Relaxed structures from a DFT study of a Si vacancy near the interface of Si4O5N2 on Si(001)

They can include metastable forms and reference structures, such as a clean host or a free molecule. Learned potentials proposed many of the starting structures, and made any amorphous part.

A periodic cell (H6N22O54Si153, charge -4), relaxed in r2SCAN:
235
Lattice="11.5491 0 0 0 11.5491 0 -0.5436 -0.5228 28.8671" pbc="T T T"
O 10.914 7.269 0.183
O 3.302 11.339 0.304
O 0.42 11.385 0.297
Si 10.33 11.433 0.527
Si 9.28 3.813 0.592
O 5.136 5.966 0.619
Si 4.563 7.481 0.7
Si 4.941 11.241 0.677
Si 2.159 3.44 0.798
Si 5.092 3.128 0.975
Si 2.275 7.533 1.069
Si 9.481 7.453 1.053
Si 1.863 11.369 1.158
Si 9.569 1.796 1.826
O 5.553 8.046 1.858
Si 9.568 9.598 1.976
Si 5.433 5.156 2.066
Si 1.801 5.462 2.079
Si 9.386 5.503 2.241
Si 5.479 9.642 2.314
Si 5.321 1.316 2.374
Si 1.886 9.42 2.388
Si 2.006 1.721 2.475
Si 7.548 1.725 3.214
Si 11.396 1.871 3.376
Si 7.373 5.592 3.406
Si 7.599 9.687 3.366
Si 11.405 5.563 3.453
Si 11.384 9.489 3.496
Si 3.641 5.429 3.576
Si 3.685 9.783 3.844
Si 3.714 0.876 4.38
Si 7.48 3.642 4.726
Si 7.492 7.632 4.669
Si 11.4 -0.056 4.764
Si 7.589 -0.024 4.798
Si 11.368 7.533 4.797
Si 3.697 7.565 4.774
Si 3.695 3.408 4.889
Si 11.39 3.697 4.862
Si 5.509 0.047 5.952
Si 1.893 0.095 5.95
Si 9.5 -0.072 6.146
Si 9.41 3.723 6.136
Si 1.774 7.608 6.135
Si 5.612 7.622 6.125
Si 9.409 7.567 6.099
Si 1.779 3.733 6.22
Si 5.615 3.715 6.197
Si 1.801 9.657 7.329
Si 5.579 9.641 7.371
Si 1.726 1.81 7.546
Si 5.646 1.787 7.524
Si 9.459 1.819 7.541
Si 1.758 5.698 7.524
Si 5.648 5.69 7.493
Si 9.426 5.664 7.502
Si 9.458 9.526 7.459
Si -0.113 9.58 8.769
Si 3.669 9.572 8.774
Si 7.504 9.573 8.793
Si 3.69 1.802 8.853
Si 7.534 1.794 8.903
Si 11.38 1.819 8.911
Si 3.707 5.686 8.871
Si 7.53 5.685 8.901
Si 11.372 5.688 8.879
Si 3.671 -0.115 10.228
Si -0.162 3.746 10.247
Si 3.692 3.717 10.211
Si 7.523 3.728 10.231
Si -0.138 7.673 10.183
Si 3.672 7.665 10.18
Si 7.526 7.665 10.195
Si -0.163 -0.118 10.26
Si 7.53 -0.127 10.272
Si 5.592 7.715 11.547
Si 9.477 7.683 11.534
Si 1.776 -0.128 11.64
Si 5.57 -0.121 11.619
Si 9.466 -0.122 11.636
Si 1.782 3.703 11.591
Si 5.601 3.732 11.584
Si 9.445 3.7 11.571
Si 1.767 7.613 11.586
Si 5.549 5.746 12.798
Si 9.494 5.688 12.776
Si 1.765 5.643 12.909
Si 1.757 1.797 13.022
Si 5.564 1.801 12.977
Si 9.449 1.802 13.013
Si 1.812 9.502 13.031
Si 9.453 9.534 13.042
Si 5.618 9.564 13.073
Si 7.527 5.819 14.006
Si -0.201 5.497 14.21
Si 3.702 5.716 14.274
Si -0.181 1.752 14.413
Si 7.485 1.767 14.353
Si 3.684 1.853 14.411
Si -0.143 9.454 14.371
Si 3.711 9.49 14.498
Si 7.558 9.65 14.497
Si 7.335 3.903 15.263
Si -0.127 7.402 15.515
Si 7.522 7.572 15.572
Si 3.622 3.845 15.725
Si -0.203 -0.198 15.79
Si 3.737 -0.067 15.79
Si -0.248 3.669 15.797
Si 3.728 7.505 15.857
Si 7.628 0.008 16.029
Si 9.078 3.887 16.721
Si 5.637 4.473 16.781
Si 9.482 7.122 16.751
Si 5.781 6.812 16.921
Si 1.681 6.893 16.896
Si 1.742 0.201 17
Si 1.707 4.414 17.029
H 1.713 1.696 17.073
Si 5.585 -0.021 17.283
N 9.286 5.457 17.405
Si 9.673 -0.01 17.466
O 8.319 2.796 17.787
O 1.368 7.856 18.223
O 5.37 10.138 18.215
O 6.046 3.965 18.345
N 5.658 1.354 18.438
N 9.764 7.657 18.417
O 1.983 3.736 18.537
O 6.291 7.001 18.497
O 9.469 10.27 18.483
O 10.231 1.128 18.568
Si 6.912 2.615 18.595
Si 9.697 6.028 18.932
Si 1.844 -0.041 19.333
Si 9.384 8.959 19.418
O 11.118 5.461 19.475
Si 4.428 9.956 19.544
N 3.559 -0.089 19.625
O 3.415 8.682 19.57
Si 1.803 8.384 19.671
Si 4.545 1.334 19.79
Si 7.139 7.072 19.87
N 1.051 1.502 19.952
Si 1.926 3.058 20.008
N 7.801 8.675 20.032
N 1.186 10.002 20.046
Si 10.876 1.329 20.052
O 7.416 2.31 20.106
N 8.487 5.934 20.125
N 3.483 2.536 20.578
O 1.349 7.118 20.684
Si 0.44 5.713 20.822
O 10.37 9.041 20.769
O 5.403 9.715 20.817
O 7.559 -0.309 20.86
O 10.165 2.503 20.932
H 6.148 6.842 20.926
O 10.631 0.01 20.953
O 1.327 4.309 20.97
Si 7.004 9.735 21.091
Si 7.05 1.191 21.24
Si -0.088 10.194 21.183
N 5.369 1.172 21.354
Si 9.011 5.648 21.728
N 10.746 5.86 22.048
H 2.895 0.521 22.087
Si 3.873 1.612 22.079
O 8.626 4.157 22.229
Si 9.26 2.675 22.29
O 7.995 1.663 22.468
O 8.086 6.683 22.565
O 7.27 9.238 22.627
O 0.567 10.327 22.675
Si 7.207 7.782 23.346
O 5.626 7.362 23.409
O 10.168 2.454 23.603
O 3.938 2.027 23.66
Si 10.941 6.127 23.747
H 1.16 4.617 23.798
O 10.799 7.715 24.09
Si 1.019 10.851 24.173
N 0.83 5.403 24.344
O 2.521 -0.091 24.384
H 7.042 4.342 24.399
O 3.225 8.023 24.37
O 9.613 5.513 24.473
O 0.049 0.518 24.596
Si 4.706 7.45 24.746
Si 3.586 1.021 24.944
N 7.819 7.719 24.942
Si 10.503 1.643 24.967
N 0.883 9.446 25.138
N 7.091 4.906 25.235
O 4.926 0.259 25.432
O 4.598 5.969 25.437
Si 8.361 6.054 25.363
Si 10.904 8.722 25.368
O 9.79 9.886 25.447
O 9.218 0.891 25.602
Si 2.192 8.447 25.573
N 5.367 8.579 25.854
O -0.472 2.717 26.014
Si 1.322 5.484 26.011
N 7.268 10.53 26.038
Si 7.046 8.807 26.065
O 3.024 1.921 26.159
O 1.785 7.019 26.221
Si 5.721 5.085 26.264
Si 8.899 10.99 26.269
O 2.447 4.407 26.446
Si 5.92 -0.112 26.695
O 10.885 7.866 26.729
O 2.951 9.324 26.677
N 5.066 3.63 26.909
N -0.021 5.194 27.046
N 8.861 6.144 26.973
Si 3.371 3.233 27.11
Si 4.444 9.057 27.227
O 6.474 1.269 27.341
Si -0.415 3.548 27.412
O 6.302 6.009 27.469
Si 10.454 6.471 27.462
O 7.452 8.36 27.573
O 9.243 10.996 27.843
N 5.088 10.502 27.894
Si 7.63 6.781 28.006
Si 6.012 2.671 28.071
O 9.758 3.533 28.212
O 4.36 7.816 28.233
O 0.63 2.769 28.346
O 7.338 3.421 28.6
H 1.223 7.203 28.563
N 3.129 2.892 28.796

A periodic cell (H6N22O54Si153), relaxed in r2SCAN:
235
Lattice="11.5491 0 0 0 11.5491 0 -0.5436 -0.5228 28.8671" pbc="T T T"
O 10.896 7.243 0.164
O 3.318 11.199 0.476
Si 2.213 3.489 0.6
Si 9.337 3.793 0.556
O 0.486 11.016 0.601
Si 10.388 11.275 0.581
Si 4.963 11.386 0.72
Si 5.256 3.515 0.794
O 5.511 6.503 0.939
Si 4.501 7.764 0.932
Si 9.456 7.365 1.016
Si 2.203 7.518 1.052
Si 1.947 11.151 1.404
Si 9.623 1.727 1.788
Si 1.723 5.42 1.964
Si 9.524 9.486 1.977
Si 5.553 1.675 2.062
Si 5.517 5.368 2.143
Si 1.889 1.772 2.223
Si 9.351 5.441 2.241
O 4.857 8.493 2.365
Si 5.367 10.034 2.646
Si 1.985 9.107 2.775
Si 7.642 1.711 3.244
Si 11.399 1.815 3.398
Si 11.369 5.5 3.428
Si 7.591 9.631 3.406
Si 3.558 5.547 3.46
Si 7.416 5.569 3.51
Si 11.324 9.355 3.529
Si 3.782 1.763 3.578
Si 3.304 7.657 4.558
Si 3.991 11.209 4.558
Si 7.402 7.616 4.711
Si 11.45 11.377 4.738
Si 7.697 -0.076 4.813
Si 7.52 3.601 4.767
Si 11.222 7.427 4.838
Si 11.378 3.648 4.852
Si 3.686 3.69 4.894
Si 5.382 7.673 5.953
Si 1.934 11.257 5.951
Si 5.719 11.433 6.121
Si 1.75 3.62 6.212
Si 5.626 3.688 6.188
Si 9.429 3.663 6.176
Si 1.616 7.46 6.167
Si 9.294 7.506 6.155
Si 9.582 11.426 6.177
Si 1.829 1.618 7.434
Si 5.537 5.713 7.411
Si 1.723 9.439 7.441
Si 5.619 1.756 7.529
Si 9.373 5.601 7.535
Si 5.582 9.494 7.457
Si 9.44 9.465 7.488
Si 9.491 1.756 7.563
Si 1.711 5.563 7.553
Si 3.638 9.477 8.813
Si 7.504 9.474 8.843
Si 11.377 9.476 8.842
Si -0.094 1.697 8.854
Si 3.69 1.713 8.867
Si 7.533 1.734 8.887
Si 3.666 5.619 8.873
Si 11.326 5.602 8.898
Si 7.439 5.653 8.86
Si -0.149 3.633 10.211
Si 3.673 3.65 10.204
Si 7.476 3.682 10.193
Si -0.165 7.574 10.221
Si 3.652 7.584 10.211
Si 7.511 7.577 10.23
Si 3.65 11.353 10.244
Si 7.498 -0.18 10.27
Si -0.168 11.359 10.271
Si 9.428 3.619 11.518
Si 5.552 -0.181 11.63
Si 9.445 -0.174 11.626
Si 1.767 3.642 11.594
Si 5.581 3.661 11.586
Si 1.744 7.549 11.621
Si 5.572 7.646 11.574
Si 9.458 7.597 11.57
Si 1.759 -0.191 11.658
Si 9.488 5.588 12.77
Si 5.531 5.675 12.808
Si 1.752 5.573 12.926
Si 1.737 1.742 13.025
Si 5.549 1.74 12.986
Si 9.422 1.749 12.995
Si 9.44 9.48 13.033
Si 1.794 9.447 13.057
Si 5.605 9.506 13.084
Si 7.523 5.751 13.99
Si -0.223 5.429 14.211
Si 7.472 1.71 14.348
Si 3.689 5.66 14.279
Si -0.203 1.704 14.398
Si 3.661 1.799 14.413
Si -0.167 9.409 14.376
Si 3.704 9.448 14.506
Si 7.551 9.608 14.485
Si 7.328 3.847 15.254
Si -0.137 7.348 15.507
Si 7.533 7.524 15.552
Si 3.602 3.798 15.724
Si -0.201 -0.237 15.784
Si 3.721 -0.112 15.801
Si -0.275 3.606 15.805
Si 3.73 7.46 15.849
Si 7.611 -0.028 16.038
Si 9.055 3.847 16.733
Si 5.618 4.438 16.768
Si 9.479 7.065 16.767
Si 5.782 6.79 16.923
Si 1.678 6.873 16.912
Si 1.731 0.163 17.012
H 1.717 1.663 17.028
Si 1.694 4.361 17.05
Si 5.566 -0.049 17.299
N 9.265 5.412 17.413
Si 9.673 -0.046 17.47
O 8.289 2.741 17.758
O 1.369 7.844 18.213
O 5.35 10.106 18.205
O 6.033 3.948 18.317
N 5.636 1.336 18.421
N 9.756 7.619 18.409
O 9.482 10.22 18.449
O 10.225 1.103 18.541
O 1.967 3.701 18.54
O 6.29 6.973 18.483
Si 6.887 2.592 18.589
Si 9.674 5.994 18.949
Si 1.828 -0.062 19.356
Si 9.385 8.928 19.417
O 11.106 5.428 19.459
N 3.545 -0.11 19.611
O 3.408 8.66 19.566
Si 4.42 9.935 19.552
Si 1.797 8.368 19.678
Si 4.524 1.315 19.786
N 1.03 1.48 19.948
Si 7.12 7.07 19.876
Si 10.852 1.312 20.044
Si 1.907 3.033 20.024
N 7.793 8.669 20.008
O 7.383 2.33 20.098
N 8.462 5.929 20.137
N 1.176 9.982 20.059
N 3.469 2.518 20.572
O 1.341 7.093 20.664
O 7.555 -0.291 20.787
Si 0.424 5.697 20.811
O 10.366 9.019 20.764
O 5.411 9.707 20.811
O 10.605 -0.013 20.933
O 10.126 2.493 20.899
H 6.117 6.854 20.922
O 1.304 4.289 20.967
Si 7.018 9.754 21.064
Si 7.033 1.19 21.221
Si -0.104 10.183 21.198
N 5.354 1.147 21.336
Si 8.991 5.665 21.748
N 10.733 5.888 22.027
H 2.88 0.523 22.096
Si 3.872 1.602 22.076
O 8.622 4.168 22.242
Si 9.233 2.674 22.267
O 7.967 1.664 22.451
O 8.069 6.714 22.585
O 7.344 9.303 22.602
O 0.542 10.354 22.695
O 5.635 7.547 23.434
Si 7.235 7.868 23.353
O 10.143 2.417 23.568
O 3.973 2.019 23.654
H 1.247 4.756 23.733
Si 10.961 6.198 23.709
O 10.816 7.786 24.053
Si 1.018 10.888 24.184
H 7.067 4.432 24.296
N 0.862 5.502 24.299
O 2.534 -0.081 24.397
O 3.242 8.191 24.415
O 9.651 5.581 24.462
O 0.071 0.567 24.633
Si 4.711 7.594 24.763
Si 3.613 1.022 24.932
Si 10.483 1.663 24.952
N 7.831 7.79 24.963
N 7.096 5.001 25.13
N 0.885 9.505 25.187
Si 8.381 6.114 25.32
O 4.585 6.08 25.372
Si 10.912 8.758 25.355
O 9.789 9.911 25.429
O 4.944 0.251 25.452
Si 2.202 8.533 25.629
O 9.237 0.91 25.668
O 10.972 2.817 25.958
Si 1.353 5.563 25.954
N 5.375 8.634 25.973
O 3.067 1.942 26.149
Si 5.724 5.183 26.131
Si 7.07 8.843 26.127
O 1.82 7.082 26.247
N 7.308 10.565 26.156
O 2.485 4.466 26.32
Si 8.958 10.999 26.314
Si 5.947 -0.047 26.718
N 5.111 3.702 26.739
O 10.865 7.883 26.71
O 2.949 9.349 26.797
N 8.856 6.122 26.949
Si 3.42 3.313 26.978
N 0.027 5.247 27.015
O 6.488 1.351 27.324
Si -0.353 3.601 27.343
Si 4.456 9.163 27.323
O 6.264 6.048 27.407
Si 10.449 6.479 27.425
O 7.497 8.357 27.621
Si 6.119 2.835 27.896
O 9.448 10.936 27.87
Si 7.615 6.752 27.972
N 5.085 10.637 27.966
O 0.798 2.761 28.102
O 7.529 3.457 28.39
O 10.002 3.595 28.404
H 1.115 7.487 28.642
O 4.456 8.138 28.561
N 3.228 3.107 28.712

A periodic cell (H6N22O54Si153, charge +1, net moment 1 μB), relaxed in r2SCAN:
235
Lattice="11.5491 0 0 0 11.5491 0 -0.5436 -0.5228 28.8671" pbc="T T T"
O 10.894 7.225 0.161
O 0.379 11.38 0.312
O 3.276 11.364 0.338
Si 10.281 11.43 0.491
Si 9.263 3.829 0.553
Si 4.91 11.386 0.625
Si 2.152 3.534 0.716
Si 4.429 7.58 0.732
O 5.363 6.273 0.818
Si 5.118 3.291 0.907
Si 2.129 7.492 0.917
Si 9.459 7.421 1.004
Si 1.819 11.365 1.137
Si 9.49 1.787 1.786
Si 9.587 9.559 1.927
Si 5.503 5.241 2.118
Si 1.754 5.483 2.058
Si 9.383 5.492 2.224
O 4.853 8.309 2.208
Si 5.3 1.474 2.327
Si 1.823 1.795 2.327
Si 1.778 9.365 2.292
Si 5.61 9.902 2.307
Si 7.525 1.706 3.262
Si 11.28 1.875 3.377
Si 7.679 9.589 3.368
Si 3.627 5.441 3.523
Si 7.426 5.546 3.464
Si 11.38 5.552 3.452
Si 3.776 9.145 3.469
Si 11.349 9.452 3.504
Si 3.466 1.437 3.983
Si 11.417 -0.071 4.723
Si 7.514 7.569 4.708
Si 7.495 3.604 4.771
Si 11.364 7.503 4.806
Si 7.643 11.452 4.779
Si 11.362 3.694 4.867
Si 3.652 3.577 4.966
Si 3.695 7.359 4.952
Si 1.958 0.088 5.836
Si 9.427 7.539 6.135
Si 5.712 11.419 6.123
Si 9.544 -0.107 6.162
Si 5.629 3.659 6.22
Si 9.415 3.694 6.177
Si 5.667 7.532 6.193
Si 1.732 7.58 6.191
Si 1.72 3.749 6.262
Si 1.865 9.651 7.318
Si 5.636 1.729 7.541
Si 1.791 1.772 7.502
Si 9.432 5.634 7.536
Si 5.642 9.504 7.487
Si 9.494 9.496 7.482
Si 9.481 1.779 7.553
Si 5.666 5.611 7.558
Si 1.746 5.685 7.595
Si 3.689 9.534 8.81
Si -0.07 9.57 8.768
Si 7.554 1.744 8.909
Si -0.123 1.756 8.885
Si 3.704 1.754 8.878
Si 7.553 5.632 8.945
Si 3.713 5.651 8.908
Si 11.365 5.658 8.923
Si 7.573 9.511 8.864
Si -0.127 3.686 10.238
Si 3.709 3.679 10.229
Si 7.545 3.673 10.248
Si 3.682 7.632 10.213
Si 7.552 7.604 10.245
Si -0.108 7.659 10.191
Si -0.131 -0.151 10.269
Si 3.687 -0.154 10.255
Si 7.546 -0.158 10.296
Si 5.588 -0.148 11.64
Si 9.491 -0.147 11.642
Si 9.479 3.638 11.569
Si 1.798 3.663 11.608
Si 5.62 3.692 11.603
Si 1.776 7.587 11.622
Si 5.605 7.687 11.578
Si 9.512 7.657 11.561
Si 1.793 -0.161 11.662
Si 9.527 5.638 12.769
Si 5.56 5.712 12.813
Si 1.779 5.604 12.925
Si 1.77 1.765 13.038
Si 5.585 1.769 12.998
Si 9.473 1.767 13.025
Si 9.475 9.513 13.049
Si 1.824 9.478 13.063
Si 5.635 9.539 13.094
Si 7.557 5.793 13.988
Si -0.192 5.454 14.215
Si 3.715 5.687 14.281
Si -0.162 1.717 14.422
Si 7.507 1.735 14.357
Si 3.695 1.822 14.42
Si -0.133 9.433 14.386
Si 3.732 9.474 14.512
Si 7.58 9.64 14.493
Si 7.361 3.878 15.247
Si -0.11 7.371 15.512
Si 7.556 7.555 15.556
Si 3.631 3.822 15.725
Si -0.172 -0.223 15.802
Si 3.748 -0.088 15.807
Si -0.246 3.627 15.811
Si 3.75 7.484 15.852
Si 7.634 -0.001 16.048
Si 9.08 3.864 16.735
Si 5.649 4.457 16.767
Si 9.5 7.087 16.765
Si 5.801 6.811 16.918
Si 1.7 6.887 16.916
Si 1.759 0.183 17.02
H 1.744 1.682 17.032
Si 1.721 4.379 17.055
Si 5.586 -0.031 17.31
N 9.29 5.432 17.404
Si 9.689 -0.032 17.477
O 8.312 2.76 17.761
O 1.379 7.846 18.218
O 5.364 10.12 18.205
O 6.061 3.962 18.314
N 5.655 1.351 18.433
N 9.767 7.638 18.407
O 10.243 1.113 18.549
O 1.988 3.716 18.544
O 6.298 6.994 18.477
O 9.477 10.237 18.454
Si 6.912 2.604 18.598
Si 9.689 6.011 18.944
Si 1.848 -0.049 19.36
Si 9.386 8.941 19.417
O 11.117 5.444 19.46
Si 4.428 9.945 19.549
N 3.563 -0.097 19.618
O 3.417 8.671 19.558
Si 1.808 8.375 19.68
Si 4.542 1.329 19.799
N 1.048 1.491 19.949
Si 7.127 7.077 19.87
Si 1.92 3.046 20.027
N 7.798 8.674 20.015
N 1.187 9.992 20.049
Si 10.873 1.319 20.051
O 7.409 2.325 20.105
N 8.468 5.934 20.12
N 3.479 2.531 20.579
O 1.343 7.106 20.673
O 7.559 -0.296 20.816
Si 0.43 5.707 20.816
O 10.371 9.026 20.759
O 5.41 9.711 20.812
O 10.627 -0.003 20.944
O 10.15 2.502 20.903
H 6.121 6.853 20.911
O 1.312 4.3 20.969
Si 7.014 9.75 21.072
Si 7.05 1.194 21.238
Si -0.093 10.182 21.187
N 5.369 1.173 21.357
Si 8.988 5.654 21.728
N 10.725 5.878 22.029
H 2.902 0.52 22.099
Si 3.874 1.618 22.083
O 8.615 4.161 22.224
Si 9.253 2.681 22.266
O 8 1.658 22.461
O 8.058 6.686 22.572
O 7.301 9.27 22.61
O 0.559 10.309 22.683
Si 7.203 7.823 23.332
O 5.61 7.455 23.422
O 10.176 2.469 23.572
O 3.919 2.051 23.664
H 1.167 4.659 23.742
Si 10.93 6.158 23.717
O 10.8 7.743 24.083
Si 1.011 10.856 24.169
N 0.82 5.426 24.303
O 2.513 -0.088 24.404
H 7.011 4.383 24.352
O 3.215 8.12 24.404
O 9.612 5.545 24.469
O 0.038 0.522 24.585
Si 4.686 7.522 24.747
Si 3.57 1.038 24.927
Si 10.495 1.65 24.923
N 7.804 7.752 24.942
N 7.063 4.946 25.191
N 0.872 9.479 25.183
Si 8.343 6.082 25.324
O 4.92 0.285 25.421
O 4.559 6.029 25.417
Si 10.893 8.741 25.363
O 9.772 9.899 25.445
O 9.205 0.918 25.584
Si 2.172 8.475 25.61
N 5.354 8.605 25.919
O -0.483 2.72 25.985
Si 1.298 5.503 25.955
N 7.255 10.558 26.044
Si 7.045 8.834 26.069
O 3.031 1.923 26.18
Si 5.698 5.145 26.201
O 1.762 7.027 26.216
Si 8.891 11.018 26.233
O 2.428 4.431 26.405
Si 5.926 -0.053 26.659
O 10.848 7.879 26.73
O 2.925 9.259 26.803
N 5.053 3.687 26.871
Si 3.365 3.276 27.045
N -0.04 5.204 27.01
N 8.823 6.135 26.954
O 6.484 1.324 27.322
Si 4.454 9.116 27.272
Si -0.431 3.562 27.354
O 6.247 6.058 27.438
Si 10.419 6.467 27.416
O 7.462 8.388 27.584
O 9.22 11.026 27.827
N 5.066 10.61 27.903
Si 6.026 2.742 27.988
Si 7.596 6.793 27.962
O 9.776 3.515 28.22
O 0.634 2.799 28.301
H 1.117 7.218 28.421
O 4.494 8.044 28.491
O 7.33 3.491 28.574
N 3.138 3.027 28.778

A periodic cell (H6N22O54Si153, charge +1, net moment 1 μB), relaxed in r2SCAN:
235
Lattice="11.5491 0 0 0 11.5491 0 -0.5436 -0.5228 28.8671" pbc="T T T"
O 10.878 7.277 0.16
O 0.376 11.349 0.329
O 3.265 11.401 0.341
Si 10.277 11.418 0.496
Si 9.291 3.845 0.566
Si 2.172 3.626 0.671
Si 4.895 11.31 0.656
O 5.29 6.231 0.75
Si 4.512 7.649 0.804
Si 5.159 3.391 0.867
Si 9.434 7.433 0.995
Si 2.219 7.652 1.053
Si 1.816 11.376 1.147
Si 9.579 1.798 1.798
Si 9.475 9.573 1.919
Si 5.568 1.497 2.118
Si 5.481 5.311 2.123
Si 1.767 5.575 2.052
Si 9.376 5.511 2.228
O 5.125 8.249 2.199
Si 1.821 1.857 2.257
Si 1.812 9.484 2.479
Si 5.321 9.852 2.533
Si 7.645 1.741 3.275
Si 11.344 1.857 3.425
Si 11.383 5.559 3.444
Si 7.552 9.658 3.384
Si 3.769 1.918 3.493
Si 3.624 5.65 3.53
Si 7.417 5.602 3.462
Si 11.26 9.442 3.472
Si 3.436 9.936 4.154
Si 7.482 7.622 4.712
Si 11.403 11.406 4.739
Si 7.656 -0.071 4.803
Si 7.532 3.649 4.759
Si 11.332 7.501 4.808
Si 3.725 3.743 4.946
Si 11.386 3.696 4.861
Si 3.637 7.63 4.923
Si 1.937 11.185 5.864
Si 9.395 7.528 6.134
Si 5.709 11.43 6.123
Si 1.763 3.615 6.215
Si 5.677 3.676 6.223
Si 9.442 3.688 6.181
Si 1.697 7.468 6.211
Si 5.619 7.561 6.173
Si 9.546 11.43 6.188
Si 1.888 1.581 7.388
Si 5.65 1.734 7.539
Si 5.657 5.631 7.545
Si 9.431 5.623 7.537
Si 1.738 9.443 7.474
Si 5.613 9.503 7.496
Si 9.46 9.47 7.497
Si 9.509 1.767 7.557
Si 1.754 5.552 7.577
Si -0.051 1.673 8.822
Si 3.663 9.478 8.834
Si 3.718 1.701 8.865
Si 7.573 1.729 8.904
Si 3.71 5.606 8.903
Si 7.545 5.623 8.937
Si 11.37 5.593 8.913
Si -0.16 9.481 8.862
Si 7.544 9.496 8.875
Si -0.104 3.609 10.204
Si 3.703 3.633 10.217
Si 7.54 3.656 10.239
Si -0.134 7.568 10.232
Si 3.681 7.578 10.228
Si -0.137 -0.186 10.279
Si 7.541 -0.172 10.299
Si 7.543 7.581 10.252
Si 3.683 11.352 10.259
Si 9.49 3.586 11.542
Si 5.584 -0.182 11.644
Si 9.486 -0.171 11.648
Si 1.799 3.626 11.603
Si 5.617 3.649 11.595
Si 1.772 7.545 11.633
Si 5.601 7.643 11.589
Si 9.492 7.597 11.586
Si 1.789 -0.194 11.667
Si 9.524 5.576 12.771
Si 5.557 5.666 12.814
Si 1.779 5.562 12.93
Si 1.768 1.733 13.039
Si 5.58 1.736 13
Si 9.466 1.738 13.028
Si 9.476 9.478 13.046
Si 1.824 9.444 13.066
Si 5.634 9.504 13.095
Si 7.554 5.737 13.988
Si -0.193 5.418 14.218
Si 3.714 5.652 14.284
Si -0.164 1.692 14.421
Si 7.503 1.702 14.36
Si 3.691 1.794 14.423
Si -0.134 9.403 14.386
Si 3.732 9.445 14.515
Si 7.581 9.605 14.492
Si 7.353 3.839 15.26
Si -0.109 7.34 15.51
Si 7.559 7.514 15.544
Si 3.627 3.791 15.732
Si -0.169 -0.25 15.799
Si 3.748 -0.115 15.809
Si -0.248 3.598 15.817
Si 3.751 7.455 15.851
Si 7.635 -0.032 16.047
Si 9.08 3.838 16.74
Si 5.643 4.43 16.773
Si 9.501 7.06 16.763
Si 5.804 6.783 16.914
Si 1.701 6.865 16.918
Si 1.76 0.16 17.022
H 1.744 1.659 17.028
Si 1.719 4.356 17.06
Si 5.588 -0.052 17.311
N 9.292 5.407 17.406
Si 9.695 -0.051 17.472
O 8.311 2.737 17.766
O 1.382 7.832 18.216
O 5.364 10.1 18.205
O 6.057 3.943 18.321
N 5.657 1.331 18.434
N 9.77 7.618 18.402
O 10.25 1.101 18.535
O 1.989 3.698 18.548
O 6.309 6.973 18.47
O 9.489 10.219 18.45
Si 6.91 2.587 18.601
Si 9.693 5.992 18.944
Si 1.849 -0.065 19.363
Si 9.393 8.923 19.413
O 11.122 5.427 19.461
N 3.564 -0.113 19.619
O 3.418 8.655 19.56
Si 4.43 9.929 19.55
Si 1.809 8.361 19.68
Si 4.544 1.311 19.801
Si 7.133 7.063 19.867
Si 10.872 1.308 20.042
N 1.049 1.476 19.951
Si 1.924 3.03 20.032
N 7.802 8.662 20.005
O 7.406 2.319 20.109
N 8.475 5.924 20.122
N 1.189 9.978 20.054
N 3.484 2.515 20.582
O 1.35 7.091 20.671
O 7.564 -0.303 20.799
Si 0.435 5.694 20.816
O 10.375 9.011 20.757
O 5.417 9.698 20.81
O 10.617 -0.018 20.927
O 10.149 2.491 20.893
H 6.125 6.841 20.906
O 1.317 4.286 20.973
Si 7.022 9.742 21.061
Si 7.054 1.182 21.236
Si -0.097 10.175 21.186
N 5.373 1.153 21.356
Si 8.996 5.65 21.732
N 10.735 5.878 22.03
H 2.907 0.51 22.105
Si 3.883 1.604 22.086
O 8.621 4.156 22.222
Si 9.255 2.674 22.258
O 8.005 1.647 22.457
O 8.064 6.685 22.571
O 7.322 9.274 22.599
O 0.548 10.334 22.683
Si 7.211 7.829 23.325
O 5.615 7.477 23.402
O 10.179 2.465 23.562
O 3.945 2.037 23.665
H 1.251 4.759 23.736
Si 10.943 6.18 23.716
O 10.788 7.767 24.07
Si 1.005 10.876 24.17
H 7.038 4.399 24.323
N 0.842 5.48 24.317
O 2.51 -0.076 24.4
O 3.209 8.131 24.395
O 9.631 5.555 24.466
O 0.041 0.543 24.607
Si 4.686 7.539 24.726
Si 3.571 1.039 24.935
Si 10.487 1.669 24.927
N 7.811 7.764 24.933
N 7.079 4.961 25.162
N 0.868 9.494 25.175
Si 8.358 6.095 25.314
O 4.567 6.038 25.379
Si 10.888 8.763 25.352
O 9.767 9.922 25.438
O 4.9 0.278 25.466
O 9.198 0.936 25.589
Si 2.178 8.507 25.609
N 5.358 8.613 25.9
O 11.029 2.764 25.979
Si 1.32 5.554 25.97
Si 7.048 8.842 26.062
N 7.252 10.569 26.059
O 3.019 1.95 26.163
Si 5.706 5.159 26.161
Si 8.887 11.034 26.238
O 1.789 7.072 26.26
O 2.447 4.469 26.4
Si 5.917 -0.062 26.696
O 10.846 7.909 26.722
N 5.073 3.69 26.815
O 2.94 9.325 26.771
N 8.833 6.143 26.945
Si 3.379 3.299 27.017
N -0.025 5.252 27.012
Si -0.418 3.611 27.339
Si 4.456 9.112 27.257
O 6.464 1.32 27.357
O 6.251 6.052 27.412
Si 10.421 6.504 27.419
O 7.462 8.386 27.573
O 9.228 -0.505 27.83
Si 7.593 6.789 27.947
N 5.081 10.576 27.939
Si 6.054 2.782 27.951
O 0.691 2.857 28.24
O 9.836 3.568 28.272
O 4.473 8.021 28.441
O 7.386 3.479 28.534
H 1.1 7.459 28.607
N 3.169 3.051 28.758
